Relaxed surfaces of SrGa12O19 (P63/mmc)

Miller indices refer to the conventional cell with roughly a = 5.8 Å, c = 22.8 Å. A slab's termination, or an adsorbate's site, needn't be the most stable one. Unless it was free, the lattice is the bulk crystal's, which may come from another functional.

A (11-25) slab (120 Ga, 190 O and 10 Sr atoms), relaxed in r2SCAN with the first 165 atoms held:
320
Lattice="10.0439 0 0 5.0219 27 0 0 0 30.1926" pbc="T T F"
Ga 4.178 3.618 11.968
Ga 9.2 3.605 11.989
Ga 8.37 11.702 11.973
Ga 8.355 17.112 11.979
Ga 10.044 6.494 12.095
Ga 1.674 1.287 12.218
Ga 5.866 9.371 12.222
Ga 10.888 9.384 12.201
Ga 6.711 22.877 12.212
Ga 3.348 7.019 12.429
O 10.824 4.758 12.593
O 6.696 18.154 12.642
O 5.937 26.428 12.592
O 5.022 2.053 12.705
O 9.999 2.051 12.704
O 1.561 7.505 12.738
O 7.51 10.139 12.742
O 2.488 10.181 12.677
Ga 5.022 12.855 12.707
O 6.853 12.855 12.707
Sr 11.718 12.855 12.707
O 12.532 15.53 12.737
O 7.51 15.572 12.671
O 11.605 18.206 12.675
O 5.802 21.057 12.655
O 5.022 23.658 12.708
O 9.999 23.66 12.71
O 5.802 4.653 12.758
O 6.696 7.556 12.771
O 10.824 20.952 12.821
O 10.959 26.282 12.821
Ga 13.392 18.692 12.985
Ga 6.711 2.833 13.202
Ga 5.866 16.34 13.191
Ga 10.888 16.326 13.213
Ga 11.718 24.423 13.196
Ga 10.044 19.216 13.318
Ga 8.355 8.599 13.435
Ga 8.37 14.009 13.441
Ga 4.178 22.092 13.445
Ga 9.2 22.106 13.424
Ga 6.696 19.74 13.652
O 9.128 12.15 13.815
O 9.264 17.48 13.816
O 7.555 1.293 13.894
O 3.461 3.927 13.898
O 8.37 3.876 13.865
O 9.264 6.779 13.878
O 5.067 9.381 13.933
O 10.044 9.38 13.931
O 5.022 14.774 13.928
O 10.089 14.773 13.927
O 7.555 22.902 13.9
Ga 5.022 25.577 13.93
Sr 8.37 25.577 13.93
O 13.235 25.577 13.93
O 2.534 1.252 13.96
O 4.242 6.674 14.044
O 4.106 12.004 14.044
O 4.242 17.375 13.981
O 8.483 20.226 13.961
O 13.392 20.278 13.994
O 12.577 22.86 13.965
Ga 1.674 4.414 14.208
Ga 4.178 2.048 14.436
Ga 9.2 2.062 14.414
Ga 3.348 10.145 14.419
Ga 3.333 15.555 14.425
Ga 5.022 4.938 14.541
Ga 5.866 7.827 14.647
Ga 10.888 7.814 14.668
Ga 11.733 21.321 14.658
Ga 11.718 26.73 14.664
Ga 8.37 5.462 14.875
O 5.802 3.202 15.039
O 10.959 24.871 15.038
O 7.51 8.624 15.123
O 12.532 14.015 15.117
O 6.583 16.649 15.121
O 11.718 16.597 15.088
O 10.824 19.501 15.102
O 4.977 0.494 15.15
O 10.044 0.496 15.151
O 0.78 3.096 15.204
O 6.583 5.948 15.184
O 1.674 6 15.217
O 2.488 8.582 15.188
Sr 6.696 11.298 15.153
Ga 10.044 11.298 15.153
O 11.875 11.298 15.153
O 7.51 13.973 15.183
O 4.977 22.103 15.156
O 10.044 22.101 15.154
O 5.802 19.395 15.267
O 5.937 24.726 15.267
Ga 8.37 17.135 15.431
Ga 1.689 1.276 15.648
Ga 10.888 14.783 15.637
Ga 6.696 22.867 15.642
Ga 5.866 14.77 15.659
Ga 5.022 17.659 15.764
Ga 3.333 7.042 15.881
Ga 3.348 12.452 15.887
Ga 4.178 20.549 15.87
Ga 9.2 20.535 15.891
Ga 11.718 18.183 16.098
O 3.348 2.319 16.311
O 8.483 2.371 16.344
O 4.242 5.222 16.325
O 4.106 10.593 16.261
O 4.242 15.923 16.262
O 12.577 21.345 16.346
O 7.555 26.737 16.34
O 5.022 7.823 16.378
O 10.089 7.824 16.379
O 5.067 13.216 16.373
O 10.044 13.217 16.374
O 9.264 15.818 16.427
O 8.37 18.721 16.44
O 13.505 18.67 16.407
O 7.555 21.304 16.411
O 8.213 24.02 16.376
Ga 10.044 24.02 16.376
Sr 13.392 24.02 16.376
O 12.577 26.695 16.406
O 9.264 5.117 16.49
O 9.128 10.447 16.49
Ga 6.696 2.857 16.654
Ga 4.178 0.505 16.86
Ga 9.2 0.491 16.882
Ga 8.37 8.588 16.865
Ga 8.355 13.998 16.871
Ga 10.044 3.381 16.987
Ga 5.866 6.257 17.114
Ga 10.888 6.271 17.093
Ga 6.711 19.764 17.104
Ga 6.696 25.174 17.11
Ga 3.348 3.905 17.321
O 0.78 1.645 17.485
O 6.696 15.041 17.534
O 5.802 17.944 17.548
O 5.937 23.315 17.484
O 1.561 4.391 17.63
O 7.51 7.025 17.635
O 2.488 7.067 17.569
Ga 5.022 9.742 17.599
O 6.853 9.742 17.599
Sr 11.718 9.742 17.599
O 2.488 12.416 17.629
O 7.51 12.458 17.563
O 11.605 15.092 17.567
O 5.022 20.544 17.601
O 9.999 20.546 17.602
O 4.977 25.937 17.596
O 10.044 25.939 17.597
O 5.802 1.54 17.65
O 6.696 4.443 17.663
O 10.824 17.838 17.713
O 10.959 23.169 17.713
Ga 3.348 15.578 17.877
Ga 5.866 13.226 18.083
Ga 10.888 13.213 18.105
Ga 11.718 21.31 18.088
Ga 11.733 26.72 18.094
Ga 10.044 16.103 18.21
O 5.289 5.415 7.649
O 1.213 1.909 7.847
Ga 6.79 5.719 8.508
O 9.562 9.498 8.826
O 8.34 6.758 8.879
O 9.125 14.629 8.916
O 4.802 18.142 8.899
O 7.672 4.174 8.967
O 2.615 4.358 9.049
O 3.58 7.076 9.016
Ga 10.042 1.737 9.055
Sr 3.157 1.867 9.06
O 4.972 12.751 9.111
Ga 4.258 5.107 9.152
O 8.304 1.452 9.341
O 4.487 9.861 9.317
Ga 9.12 5.159 9.622
Ga 1.953 7.392 9.606
Ga 5.038 8.098 9.731
Ga 10.672 10.561 9.733
Ga 13.36 18.567 9.745
Ga 8.441 8.466 9.833
Ga 5.812 11.205 9.816
Ga 3.326 13.008 9.792
Ga 6.833 2.544 9.866
O 2.244 11.516 10.001
Sr 7.123 14.306 10.03
O 5.816 0.926 10.136
O 5.833 6.321 10.14
O 12.094 14.386 10.085
O 11.767 19.578 10.091
O 10.468 22.303 10.081
O 5.071 3.592 10.166
O 10.096 3.668 10.249
O 10.783 6.198 10.217
O 7.493 11.752 10.228
O 12.447 17.035 10.191
O 6.522 19.746 10.215
O 4.956 25.239 10.22
O 6.698 8.909 10.25
Ga 10.184 14.596 10.27
O 7.559 17.037 10.292
Ga 5.927 17.796 10.326
O 1.077 0.753 10.398
O 1.763 9.032 10.371
O 5.627 22.494 10.484
Ga 1.789 4.393 10.692
Ga 10.98 17.987 10.819
Ga 8.112 20.146 10.84
Ga 3.364 10.128 10.923
Ga 5.054 20.799 10.922
Ga 6.539 25.909 10.859
Ga 9.334 23.37 10.982
Ga 14.223 23.74 10.955
Ga 3.303 15.554 11.08
Ga 11.64 21.299 11.051
O 7.713 24.299 11.225
Sr 13.286 26.855 11.232
O 10.071 10.911 11.446
O 5.005 16.318 11.351
O 10.101 16.388 11.426
O 4.198 19.084 11.387
O 13.406 21.685 11.416
O 12.559 24.395 11.445
O 2.564 2.82 11.459
O 3.304 5.425 11.5
O 8.47 5.478 11.466
O 4.268 8.335 11.498
O 3.908 13.647 11.505
O 9.336 18.936 11.456
Ga 5.009 0.384 11.646
O 7.558 2.83 11.569
O 9.298 8.199 11.574
O 4.974 11.016 11.579
O 8.304 21.764 11.635
O 8.255 26.976 11.558
O 9.33 13.577 11.652
Ga 6.667 5.988 11.763
Ga 9.258 18.957 18.288
Ga 8.246 5.521 18.436
Ga 8.296 10.889 18.447
Ga 4.098 18.829 18.415
Ga 6.663 16.583 18.532
O 8.311 0.841 18.713
O 9.286 9.043 18.683
O 9.278 14.413 18.73
Ga 4.978 22.144 18.695
O 3.916 8.956 18.824
O 4.969 11.597 18.752
O 4.279 14.281 18.817
O 8.44 17.133 18.826
O 3.218 17.158 18.839
O 7.607 19.821 18.755
Sr 8.18 22.672 18.795
O 3.371 0.889 18.903
O 4.182 3.504 18.939
O 9.309 3.679 18.87
O 10.055 6.221 18.894
O 10.032 11.721 18.909
O 12.53 19.799 18.862
O 13.123 22.55 18.933
O 7.607 25.091 18.885
O 4.986 6.272 18.973
O 12.828 25.345 19.036
Ga 1.617 1.354 19.238
Ga 3.287 7.059 19.227
Ga 11.74 23.889 19.326
Ga 14.436 26.312 19.319
Ga 5.038 1.764 19.384
Ga 3.355 12.498 19.389
Ga 9.25 25.767 19.355
Ga 8.071 2.49 19.453
Ga 0.909 4.638 19.474
O 5.625 0.028 19.827
Ga 11.773 18.306 19.751
O 11.823 13.624 19.942
Ga 5.841 4.783 20.004
Ga 10.144 8.009 20.04
O 10.03 18.944 20.046
O 6.113 21.634 20.045
O 10.112 24.174 20.046
O 6.477 2.814 20.113
O 7.474 5.542 20.105
O 2.381 5.576 20.12
O 6.713 13.715 20.088
O 10.712 16.387 20.074
O 4.911 18.886 20.139
O 0.529 0.284 20.249
O 1.691 3.034 20.214
O 2.014 8.236 20.204
O 7.436 10.834 20.156
O 5.85 16.281 20.166
Sr 7.07 8.291 20.338
O 2.234 11.125 20.323
Ga 6.507 19.797 20.262
Ga 3.286 9.609 20.519
Ga 5.756 11.4 20.536
Ga 8.446 14.193 20.481
Ga 3.271 4.032 20.571
Ga 10.68 12.118 20.592
Ga 5.048 14.52 20.579
Ga 12.004 15.295 20.694
Ga 9.073 17.49 20.659
O 4.477 12.767 21.008
O 4.916 9.859 21.241
O 3.598 15.533 21.33
O 7.555 18.553 21.27
O 4.747 4.421 21.447
O 9.089 7.937 21.398
Ga 4.086 17.517 21.388
O 12.433 18.037 21.418
O 9.571 13.188 21.506
O 8.308 15.954 21.464
Ga 6.724 16.943 21.752
O 5.293 17.267 22.723

A (11-24) slab (96 Ga, 152 O and 8 Sr atoms), relaxed in r2SCAN with the first 102 atoms held:
256
Lattice="10.0439 0 0 0 25.5605 0 0 0 25.7342" pbc="T T F"
O 7.555 2.513 11.019
Ga 1.674 5.649 11.033
O 2.488 15.293 11.019
Ga 8.37 18.429 11.033
O 2.534 2.478 11.089
Ga 5.866 9.089 11.144
O 7.51 15.258 11.089
Ga 4.178 21.869 11.144
Ga 0.844 9.078 11.166
Ga 9.2 21.858 11.166
Ga 5.022 6.202 11.315
Ga 0 12.593 11.315
O 1.831 12.593 11.315
Sr 6.696 12.593 11.315
Ga 5.022 18.983 11.315
Ga 0 25.373 11.315
Sr 3.348 25.373 11.315
O 8.213 25.373 11.315
Ga 4.178 3.316 11.486
Ga 9.2 3.327 11.464
O 7.51 9.927 11.541
Ga 0.844 16.108 11.464
Ga 5.866 16.096 11.486
O 2.534 22.708 11.541
Ga 8.37 6.756 11.597
O 2.488 9.892 11.61
Ga 1.674 19.536 11.597
O 7.555 22.672 11.61
Ga 6.696 1.031 11.935
O 1.674 7.324 11.886
O 6.583 7.27 11.858
Ga 3.348 13.811 11.935
O 3.461 20.05 11.858
O 8.37 20.104 11.886
O 5.802 4.522 11.976
O 4.242 17.302 11.976
O 0.78 4.433 12.151
O 9.264 17.213 12.151
O 0 1.839 12.347
O 4.977 1.838 12.346
O 0 14.62 12.347
O 5.067 14.618 12.346
Ga 3.333 8.425 12.447
Ga 6.711 21.206 12.447
O 4.106 11.996 12.486
O 5.937 24.777 12.486
O 9.128 11.873 12.728
O 0.915 24.653 12.728
Ga 1.689 2.664 12.767
Ga 8.355 15.444 12.767
O 0.045 9.252 12.868
O 5.022 9.25 12.867
O 5.022 22.03 12.867
O 9.999 22.032 12.868
O 4.242 6.656 13.063
O 5.802 19.437 13.063
O 9.264 6.567 13.238
O 0.78 19.348 13.238
O 3.348 3.765 13.328
Ga 8.37 10.058 13.278
O 6.696 16.545 13.328
Ga 1.674 22.839 13.278
O 8.483 3.82 13.355
O 1.561 16.6 13.355
O 2.534 1.197 13.603
Ga 6.696 4.333 13.617
O 7.51 13.978 13.603
Ga 3.348 17.114 13.617
O 7.555 1.162 13.673
Ga 0.844 7.773 13.727
O 2.488 13.942 13.673
Ga 9.2 20.554 13.727
Ga 5.866 7.762 13.75
Ga 4.178 20.542 13.75
Ga 0 4.887 13.899
Sr 1.674 11.277 13.899
Ga 5.022 11.277 13.899
O 6.853 11.277 13.899
Ga 0 17.667 13.899
O 3.191 24.057 13.899
Ga 5.022 24.057 13.899
Sr 8.37 24.057 13.899
Ga 4.178 2.012 14.047
Ga 5.866 14.792 14.047
Ga 9.2 2 14.07
O 2.488 8.612 14.125
Ga 0.844 14.781 14.07
O 7.555 21.392 14.125
Ga 3.348 5.44 14.181
O 7.51 8.576 14.194
Ga 6.696 18.221 14.181
O 2.534 21.357 14.194
O 1.561 5.954 14.442
O 8.483 18.734 14.442
O 6.696 6.009 14.47
Ga 8.37 12.496 14.519
O 3.348 18.789 14.47
Ga 1.674 25.276 14.519
O 0.78 3.206 14.56
O 9.264 15.987 14.56
O 5.802 3.117 14.735
O 4.242 15.898 14.735
O 4.435 9.179 7.741
O 10.019 12.122 7.69
O 5.609 21.959 7.741
O 0.025 24.902 7.69
O 3.645 6.425 8.031
O 6.399 19.206 8.031
O 8.65 6.433 8.14
O 1.394 19.213 8.14
O 9.523 9.238 8.193
O 0.521 22.018 8.193
O 2.403 3.566 8.264
O 7.641 16.346 8.264
Ga 8.395 12.425 8.386
Ga 1.649 25.205 8.386
O 3.032 0.978 8.506
O 7.723 3.715 8.482
O 7.012 13.759 8.506
O 2.321 16.495 8.482
Ga 5.68 10.087 8.59
Ga 0.794 10.607 8.557
Ga 4.364 22.867 8.59
Ga 9.25 23.387 8.557
Ga 3.513 4.842 8.786
Ga 7.009 6.844 8.758
Ga 0.111 7.542 8.803
Ga 3.488 8.045 8.85
O 7.318 11 8.776
Ga 6.531 17.622 8.786
Ga 3.035 19.625 8.758
Ga 9.933 20.323 8.803
Ga 6.556 20.826 8.85
O 2.726 23.78 8.776
Sr 8.272 1.066 8.904
O 2.418 11.356 8.922
Sr 1.772 13.847 8.904
O 7.625 24.137 8.922
Ga 4.648 1.536 9.037
Ga 9.233 4.719 8.973
Ga 5.396 14.316 9.037
Ga 0.811 17.499 8.973
O 1.704 8.497 9.255
O 6.776 8.568 9.283
O 3.268 21.348 9.283
O 8.34 21.278 9.255
O 0.761 5.804 9.391
O 9.283 18.584 9.391
Ga 1.671 2.402 9.453
Ga 8.373 15.182 9.453
O 4.909 3.266 9.581
O 5.921 5.699 9.59
O 5.135 16.046 9.581
O 4.123 18.48 9.59
O 10 3.089 9.69
O 0.044 15.869 9.69
Ga 8.396 9.664 9.814
Ga 1.648 22.444 9.814
O 5.846 0.546 9.884
O 1.003 0.565 9.929
O 4.198 13.327 9.884
O 9.04 13.345 9.929
Ga 6.737 3.982 10.059
Ga 3.307 16.763 10.059
O 5.056 10.61 10.256
O 9.995 10.666 10.327
O 0.049 23.446 10.327
O 4.988 23.39 10.256
O 9.274 7.967 10.5
O 0.769 20.748 10.5
O 4.307 7.887 10.624
Ga 3.261 11.291 10.641
O 5.737 20.667 10.624
Ga 6.783 24.071 10.641
O 3.429 5.107 10.723
O 8.404 5.076 10.745
O 1.64 17.857 10.745
O 6.615 17.888 10.723
O 4.952 0.518 14.891
O 9.191 10.735 14.93
O 5.092 13.298 14.891
O 0.853 23.516 14.93
O 10.03 0.598 15.05
O 0.014 13.379 15.05
Ga 8.215 7.09 15.146
Ga 1.829 19.87 15.146
O 3.928 10.706 15.159
O 6.116 23.486 15.159
Ga 6.631 1.326 15.441
Ga 3.412 14.106 15.441
O 4.988 7.853 15.516
O 9.972 7.875 15.505
O 5.056 20.634 15.516
O 0.071 20.655 15.505
O 8.195 2.4 15.743
O 9.332 5.364 15.726
O 1.849 15.18 15.743
O 0.712 18.144 15.726
O 4.207 5.141 15.798
O 5.837 17.921 15.798
Ga 3.179 8.899 15.982
Ga 6.865 21.679 15.982
O 3.251 2.524 16.153
O 1.63 10.098 16.184
O 6.793 15.304 16.153
O 8.414 22.878 16.184
Ga 0.886 6.349 16.265
Ga 9.954 9.672 16.263
O 7.659 12.713 16.348
Ga 9.158 19.129 16.265
Ga 0.09 22.452 16.263
O 2.385 25.493 16.348
Ga 1.531 3.179 16.383
Ga 8.513 15.959 16.383
O 7.542 0.015 16.47
Ga 5.214 3.619 16.481
O 2.502 12.795 16.47
Ga 4.83 16.399 16.481
Ga 4.113 0.723 16.689
Ga 8.505 3.947 16.706
Ga 5.942 6.437 16.67
Ga 5.931 13.503 16.689
Ga 1.539 16.727 16.706
Ga 4.102 19.218 16.67
Ga 9.204 0.99 16.762
O 2.308 7.372 16.835
O 7.471 7.41 16.797
Sr 6.319 9.695 16.806
Ga 0.84 13.77 16.762
O 2.573 20.19 16.797
O 7.736 20.152 16.835
Sr 3.725 22.476 16.806
O 6.793 4.591 16.948
O 3.251 17.371 16.948
Ga 3.624 11.378 16.996
Ga 6.42 24.158 16.996
O 5.579 1.931 17.068
O 4.465 14.711 17.068
O 1.751 4.897 17.157
O 8.293 17.677 17.157
O 9.985 2.86 17.315
O 0.059 15.64 17.315
Ga 3.311 5.94 17.372
Ga 6.733 18.72 17.372
O 3.942 9.653 17.52
Ga 8.811 11.895 17.503
O 5.299 12.009 17.501
O 6.102 22.433 17.52
Ga 1.233 24.675 17.503
O 4.745 24.789 17.501
O 8.742 10.111 17.597
O 1.302 22.891 17.597
O 9.984 0.105 18.127
O 0.06 12.885 18.127
O 4.871 6.117 18.151
O 5.173 18.898 18.151

A (10-17) slab (96 Ga, 152 O and 8 Sr atoms), relaxed in r2SCAN with the first 103 atoms held:
256
Lattice="5.7988 0 0 2.8994 41.8881 0 0 0 26.6189" pbc="T T F"
Ga 5.799 32.341 11.27
O 1.352 19.509 11.372
O 4.447 19.509 11.372
Ga 2.899 34.489 11.507
O 5.799 10.826 11.64
Ga 2.899 22.558 11.564
Sr 2.899 10.695 11.725
Ga 4.362 37.587 11.684
Ga 7.236 37.587 11.684
O 2.899 14.741 11.813
O 5.799 14.778 11.787
Ga 4.362 25.678 11.774
Ga 7.236 25.678 11.774
O 4.388 35.703 11.799
O 7.21 35.703 11.799
Ga 5.799 28.788 11.943
O 4.251 39.656 11.889
O 7.347 39.656 11.889
Ga 5.799 40.719 11.886
Ga 5.799 0.912 12.019
O 1.548 1.975 12.016
O 4.251 1.975 12.016
Ga 5.799 12.843 11.962
Ga 5.799 20.815 11.953
O 1.411 5.928 12.106
O 4.388 5.928 12.106
Ga 1.437 15.953 12.131
Ga 4.362 15.953 12.131
O 2.899 26.89 12.092
O 5.799 26.853 12.118
Ga 1.437 4.044 12.222
Ga 4.362 4.044 12.222
Sr 2.899 30.936 12.18
Ga 2.899 19.073 12.341
O 5.799 30.804 12.265
Ga 2.899 7.141 12.398
O 4.447 22.121 12.533
O 7.15 22.121 12.533
Ga 5.799 9.29 12.635
O 5.799 17.321 12.717
O 2.899 17.259 12.83
Ga 5.799 35.498 13.037
O 1.586 8.521 13.133
O 4.213 8.521 13.133
Ga 5.799 23.589 13.128
O 1.489 12.614 13.189
O 4.31 12.614 13.189
O 2.899 33.539 13.202
O 5.799 33.578 13.179
O 5.799 37.563 13.172
O 2.899 37.691 13.162
Ga 2.899 39.652 13.318
O 5.799 3.877 13.434
O 4.388 24.802 13.447
O 7.21 24.802 13.447
O 2.899 3.838 13.457
Ga 2.899 13.827 13.508
O 4.485 28.895 13.503
O 7.113 28.895 13.503
O 2.899 41.613 13.474
O 5.799 41.741 13.464
Ga 2.899 1.918 13.599
O 5.799 20.157 13.806
O 2.899 20.095 13.919
Ga 2.899 28.126 14.001
O 1.548 15.295 14.103
O 4.251 15.295 14.103
Ga 5.799 30.275 14.238
Ga 5.799 18.343 14.294
O 2.899 6.612 14.37
Ga 4.336 33.372 14.414
Ga 7.261 33.372 14.414
Sr 5.799 6.48 14.456
O 5.799 10.527 14.544
O 2.899 10.563 14.518
Ga 4.336 21.463 14.505
Ga 7.261 21.463 14.505
O 4.31 31.488 14.53
O 7.288 31.488 14.53
O 4.447 35.441 14.619
O 7.15 35.441 14.619
Ga 2.899 36.505 14.617
Ga 2.899 8.628 14.693
Ga 2.899 16.601 14.683
Ga 2.899 24.573 14.674
Ga 5.799 38.585 14.75
O 4.251 39.648 14.747
O 7.347 39.648 14.747
O 1.489 1.713 14.837
O 4.31 1.713 14.837
O 2.899 22.638 14.849
O 5.799 22.675 14.823
Ga 1.462 11.738 14.862
Ga 4.336 11.738 14.862
Sr 5.799 26.722 14.911
O 2.899 26.59 14.996
Ga 4.362 41.717 14.952
Ga 7.236 41.717 14.952
Ga 5.799 2.927 15.129
Ga 5.799 14.858 15.072
O 1.548 17.907 15.264
O 4.251 17.907 15.264
Ga 2.899 5.075 15.366
O 5.799 0.185 7.676
O 5.799 4.247 7.688
O 1.516 21.185 7.705
O 4.283 21.185 7.705
O 5.799 41.7 7.657
Ga 5.799 5.968 7.997
O 5.799 7.83 7.992
O 2.899 8.419 8.021
Ga 2.899 10.276 7.977
O 4.523 37.388 8.044
O 7.075 37.388 8.044
Ga 2.899 22.297 8.169
O 5.799 28.637 8.221
Ga 2.899 37.924 8.482
O 4.206 23.76 8.645
O 7.392 23.76 8.645
O 2.899 28.715 8.55
Ga 5.799 38.673 8.74
O 2.899 31.196 8.782
Ga 4.352 41.872 8.753
Ga 7.245 41.872 8.753
O 2.899 15.169 8.886
Ga 4.383 29.897 8.92
Ga 7.215 29.897 8.92
O 2.899 18.803 9.035
O 4.274 39.854 9.022
O 7.324 39.854 9.022
Ga 5.799 3.003 9.076
O 5.799 18.941 9.113
O 1.496 1.958 9.204
O 4.303 1.958 9.204
O 1.454 10.268 9.217
O 4.345 10.268 9.217
Sr 5.799 14.935 9.229
Ga 1.445 20.16 9.182
Ga 4.354 20.16 9.182
O 5.799 31.086 9.169
Sr 5.799 35.622 9.198
O 1.397 6.181 9.332
O 4.402 6.181 9.332
Ga 1.451 8.225 9.301
Ga 4.348 8.225 9.301
Ga 2.899 24.923 9.289
Ga 5.799 27.216 9.288
Ga 2.899 32.874 9.446
Ga 2.899 17.031 9.46
Ga 5.799 23.25 9.475
O 2.899 34.675 9.452
Ga 2.899 5.357 9.818
Ga 5.799 11.22 9.781
O 4.23 26.336 9.775
O 7.367 26.336 9.775
Ga 2.899 13.757 10.104
O 2.899 21.467 10.064
O 5.799 21.48 10.115
O 1.283 12.862 10.232
O 4.516 12.862 10.232
Ga 2.899 27.855 10.287
O 1.333 16.766 10.432
O 4.466 16.766 10.432
Ga 2.899 39.913 10.385
O 5.799 41.844 10.419
Ga 2.899 1.88 10.48
O 5.799 37.744 10.485
O 2.899 37.877 10.466
O 2.899 41.782 10.471
O 2.899 8.133 10.65
O 5.799 4.153 10.746
O 5.799 8.128 10.671
O 4.375 28.981 10.675
O 7.222 28.981 10.675
O 2.899 3.909 10.82
Ga 5.799 18.166 10.811
Ga 5.799 6.163 10.887
O 4.155 32.86 10.873
O 7.443 32.86 10.873
O 2.899 24.382 11.149
O 5.799 24.321 11.207
O 2.899 13.095 15.428
O 5.799 13.034 15.487
O 1.26 4.544 15.778
O 4.539 4.544 15.778
Ga 2.899 19.253 15.827
O 5.799 29.169 15.843
Ga 2.899 31.32 15.908
O 2.899 33.335 15.906
O 5.799 33.472 15.859
O 1.473 8.428 15.958
O 4.326 8.428 15.958
O 2.899 29.273 16.078
Ga 5.799 35.569 16.146
O 5.799 41.57 16.147
O 1.567 20.652 16.204
O 4.231 20.652 16.204
O 2.899 37.489 16.169
O 5.799 37.469 16.231
O 2.899 41.432 16.171
Ga 5.799 9.558 16.347
Ga 2.899 39.382 16.269
O 4.186 24.58 16.4
O 7.412 24.58 16.4
O 2.899 15.936 16.52
Ga 5.799 23.676 16.535
O 5.799 15.949 16.571
O 1.331 11.079 16.862
O 4.468 11.079 16.862
Ga 2.899 26.24 16.861
Ga 5.799 32.003 16.896
Ga 2.899 34.777 17.125
O 5.799 2.731 17.193
Ga 5.799 4.535 17.199
Ga 2.899 14.168 17.161
Ga 5.799 20.391 17.175
Ga 4.459 29.203 17.174
Ga 7.139 29.203 17.174
Ga 5.799 12.493 17.347
O 4.282 31.138 17.315
O 7.316 31.138 17.315
Sr 2.899 1.843 17.383
Ga 2.899 10.206 17.355
Sr 2.899 22.5 17.408
O 4.34 27.219 17.427
O 7.258 27.219 17.427
O 2.899 6.329 17.468
Ga 1.453 17.259 17.454
Ga 4.345 17.259 17.454
O 2.899 18.475 17.524
O 4.47 35.449 17.489
O 7.128 35.449 17.489
O 5.799 18.616 17.599
O 4.293 39.455 17.6
O 7.305 39.455 17.6
Ga 1.483 7.517 17.715
Ga 4.316 7.517 17.715
O 5.799 22.256 17.742
O 5.799 6.216 17.857
Ga 5.799 40.659 17.876
O 1.307 13.656 17.99
O 4.492 13.656 17.99
Ga 4.378 37.533 17.998
Ga 7.219 37.533 17.998
O 5.799 8.699 18.085
Ga 2.899 41.533 18.123
O 2.899 8.779 18.412
Ga 5.799 15.12 18.465
O 5.799 29.022 18.544
O 1.638 0.075 18.573
O 4.161 0.075 18.573
Ga 5.799 27.115 18.732
O 1.383 16.231 18.929
O 4.415 16.231 18.929
O 2.899 37.194 18.968
O 5.799 37.564 19.101
